Relaxed surfaces of Ta10Te5Se13 (Cm)

Miller indices refer to the conventional cell with roughly a = 18.3 Å, b = 10.6 Å, c = 10.4 Å, beta = 141.3°. A slab's termination, or an adsorbate's site, needn't be the most stable one. Unless it was free, the lattice is the bulk crystal's, which may come from another functional.

A (53-3) slab (65 Se, 50 Ta and 25 Te atoms), relaxed in r2SCAN+rVV10 with the first 46 atoms held:
140
Lattice="14.7757 0 0 -4.3916 17.2815 0 0 0 26.5741" pbc="T T F"
Se 0.351 1.795 11.521
Se 3.861 7.676 11.588
Se 7.236 13.322 11.557
Ta 7.721 0.029 11.7
Ta 11.016 5.764 11.69
Te -1.093 6.548 11.771
Te 2.378 12.306 11.762
Se 10.288 0.65 11.855
Ta -0.288 11.577 11.851
Te 6.652 5.649 12.309
Te 10.128 11.407 12.296
Se -1.173 17.269 12.307
Se 1.817 4.622 12.518
Ta -0.646 3.901 12.564
Te 5.32 10.57 12.584
Ta 6.181 15.461 12.597
Se 8.685 16.153 12.571
Ta 2.677 9.685 12.696
Se 9.686 4.087 13.172
Se 8.236 8.636 13.219
Se -1.615 9.813 13.191
Ta -0.781 14.744 13.169
Se 1.834 15.608 13.171
Ta 2.174 2.182 13.316
Se 4.67 2.842 13.302
Ta 9.028 13.715 13.382
Se -3.26 14.428 13.394
Ta 5.715 7.987 13.46
Se 4.754 13.752 13.944
Se 12.655 2.352 14.011
Se 1.255 7.999 13.98
Ta 5.034 0.44 14.113
Ta -2.652 11.987 14.123
Te 7.701 1.224 14.194
Te 11.172 6.983 14.185
Ta 8.506 6.253 14.274
Se -0.085 12.607 14.278
Te 0.67 0.325 14.732
Te 4.146 6.083 14.719
Se 7.622 11.946 14.729
Se 6.22 16.58 14.941
Te -0.661 5.246 15.007
Ta 0.199 10.138 15.02
Se 2.703 10.829 14.994
Ta 3.756 15.859 14.986
Ta 11.472 4.361 15.119
Te 6.911 3.079 6.712
Se -1.204 13.709 6.674
Se 9.808 8.205 6.812
Te 11.796 4.802 7.247
Te 4.248 16.48 7.218
Se 0.615 10.293 7.438
Se 10.292 2.134 8.439
Se -0.062 3.125 8.378
Se -1.625 7.705 8.375
Ta 7.997 8.456 8.426
Se 3.23 8.713 8.357
Ta 0.013 12.505 8.44
Se 7.07 14.862 8.386
Se 2.196 13.467 8.461
Te 8.396 17.098 8.514
Ta 7.885 1.401 8.585
Ta 5.136 2.408 8.63
Ta -2.782 13.765 8.621
Ta 10.73 6.803 8.702
Te 5.006 11.626 8.805
Se 2.848 1.401 8.913
Ta 0.731 8.067 8.854
Se 6.165 7.03 9.024
Se 9.741 12.874 9.101
Ta -1.172 5.234 9.345
Se 1.425 5.824 9.296
Ta 2.331 10.919 9.337
Ta 5.761 16.877 9.468
Te 1.391 16.973 9.53
Te -2.133 11.119 9.706
Se 9.156 5.188 9.86
Te -3.381 15.946 10.039
Se 4.277 4.22 10.097
Ta 5.196 9.279 10.15
Ta 1.739 3.412 10.207
Se 7.732 10.073 10.173
Ta 8.746 14.953 10.343
Ta 9.545 2.712 10.735
Se -0.625 13.937 10.656
Se 4.365 15.157 10.737
Se 7.037 2.474 10.841
Se 12.197 3.603 10.823
Ta 8.251 7.435 10.912
Se 10.764 8.188 10.861
Se 0.852 9.407 10.923
Ta 4.516 1.735 11.114
Ta -3.151 13.302 11.187
Se -0.674 15.966 15.546
Ta 7.976 9.298 15.638
Se 10.616 10.315 15.605
Se 2.123 3.363 15.69
Ta 3.103 8.472 15.711
Se 5.528 9.35 15.718
Se 8.997 14.83 15.735
Se 7.145 4.586 15.78
Ta 6.522 14.103 15.808
Ta -0.387 2.603 15.921
Se 2.247 14.086 16.077
Se 10.005 2.614 16.198
Se -1.267 8.331 16.329
Ta 6.278 6.981 16.391
Ta 2.402 0.975 16.633
Ta 9.378 12.469 16.617
Te 5.122 1.53 16.772
Se 8.879 7.265 16.788
Te -2.64 13.166 16.751
Ta 1.372 16.113 17.238
Ta 9.236 4.74 17.306
Ta -2.18 10.492 17.302
Se 11.611 5.601 17.359
Te 4.913 12.183 17.362
Te 3.836 17.278 17.399
Te 12.826 0.689 17.52
Ta 1.018 8.409 17.486
Se 0.338 10.985 17.545
Ta 3.69 6.54 17.748
Se 8.136 10.501 17.924
Ta 3.816 14.646 17.936
Ta 11.602 3.172 18.027
Se 6.389 15.176 18.238
Se -0.673 3.67 18.318
Ta 1.935 3.677 18.267
Se 3.227 9.185 18.27
Se -2.542 16.572 18.445
Ta 7.345 12.844 18.503
Se 4.317 4.249 18.598
Ta 0.528 1.326 18.696
Se 1.311 6.215 18.673
Te 6.007 7.24 19.036
Te 9.656 13.711 19.302
Se 11.678 10.042 19.35
Se 1.812 14.964 19.427
Se 9.642 3.639 19.535
Se 1.783 2.57 20.482
